Relaxed surfaces of SrKSiTe3 (C2/m)

Miller indices refer to the conventional cell with roughly a = 8.0 Å, b = 13.7 Å, c = 9.2 Å, beta = 106.1°. A slab's termination, or an adsorbate's site, needn't be the most stable one. Unless it was free, the lattice is the bulk crystal's, which may come from another functional.

A (001) slab (4 K, 4 Si, 4 Sr and 12 Te atoms), relaxed in r2SCAN:
24
Lattice="7.7949 0 0 -3.8162 6.7969 0 0 0 33.2143" pbc="T T F"
K -0.958 6.768 8.179
Te 1.177 2.088 10.187
Te 5.122 4.692 10.194
Te 1.6 6.795 10.27
Si 0.02 0.001 11.016
Sr 3.907 2.275 12.191
Sr 0.048 4.529 12.197
Si 0.003 0.004 13.368
Te -1.172 2.095 14.15
Te 2.398 0.011 14.159
Te 2.773 4.741 14.19
K 5.046 0.041 16.608
K -2.435 4.419 16.606
Te 3.816 6.516 19.025
Te 3.783 2.365 19.065
Te 0.213 4.449 19.055
Si 2.608 4.457 19.846
Sr 6.498 2.185 21.023
Sr -1.253 6.728 21.017
Si 2.591 4.46 22.198
Te 4.99 4.462 22.944
Te 1.434 2.372 23.027
Te 1.468 6.565 23.02
K -0.247 4.489 25.035

A (001) slab (4 K, 4 Si, 4 Sr and 12 Te atoms), relaxed in r2SCAN with the first 8 atoms held:
24
Lattice="7.7949 0 0 -3.8162 6.7969 0 0 0 30.8015" pbc="T T F"
K 5.044 0.042 14.194
K -2.433 4.418 14.194
Te 3.779 2.367 16.649
Te 0.214 4.454 16.649
Te 3.818 6.522 16.607
Si 2.612 4.462 17.432
Sr 6.488 2.191 18.608
Sr -1.266 6.73 18.608
Te 5.447 0.005 7.984
Te 1.203 2.054 7.992
Te -2.662 4.752 7.984
Si 0.01 0.017 8.815
Sr 3.939 2.283 9.915
Sr 0.063 4.552 9.915
Si 0.005 0.009 11.162
Te 2.41 0.037 11.977
Te -1.147 2.119 11.977
Te 2.769 4.73 12
Si 2.61 4.458 19.791
Te 5.003 4.478 20.64
Te 1.455 6.554 20.64
Te 1.401 2.394 20.666
K 3.99 2.061 22.876
K -0.156 4.488 22.876

A (110) slab (4 K, 4 Si, 4 Sr and 12 Te atoms), relaxed in r2SCAN:
24
Lattice="7.7949 0 0 -1.3679 9.1312 0 0 0 27.1797" pbc="T T F"
Te -0.183 7.813 7.698
Sr 3.895 0.435 8.351
Te 6.499 2.456 8.793
K 1.204 4.909 9.079
Te 4.085 7.174 9.827
Si 6.496 8.021 9.921
Si -0.064 1.153 10.547
Te 2.348 1.95 10.76
K 5.074 4.238 11.509
Te -0.129 6.716 11.76
Sr 2.549 8.579 12.53
Te 6.644 1.342 12.825
Te 3.762 6.05 14.354
Sr 6.489 7.944 14.65
Te 2.74 0.676 15.42
K 5.332 3.154 15.671
Te 0.263 5.442 16.42
Si 2.675 6.239 16.632
Si 2.542 8.502 17.259
Te 6.321 0.217 17.353
K 1.407 2.483 18.101
Te 3.907 4.936 18.387
Sr 6.511 6.957 18.828
Te 1.426 8.71 19.481

A (11-1) slab (4 K, 4 Si, 4 Sr and 12 Te atoms), relaxed in r2SCAN:
24
Lattice="7.7949 0 0 2.6109 9.8899 0 0 0 27.1112" pbc="T T F"
Te 2.759 4.051 7.698
Sr 7.905 2.357 8.722
K 8.803 6.977 8.668
Te 5.276 0.467 9.406
Te 6.299 4.94 9.769
Si 3.897 4.161 9.915
Si 4.033 2.037 10.941
Te 1.645 1.257 11.35
Te 2.706 5.754 11.489
K 9.299 9.033 12.457
Sr 7.892 4.044 12.631
Te 5.148 2.232 13.209
Te 6.788 6.964 13.902
Sr 4.044 5.151 14.48
K 2.637 0.163 14.655
Te 1.436 3.441 15.622
Te 2.496 7.939 15.762
Si 7.903 7.158 16.17
Si 8.039 5.035 17.196
Te 5.637 4.256 17.342
Te 6.66 8.729 17.705
K 3.133 2.219 18.443
Sr 4.031 6.838 18.389
Te 1.383 5.145 19.413
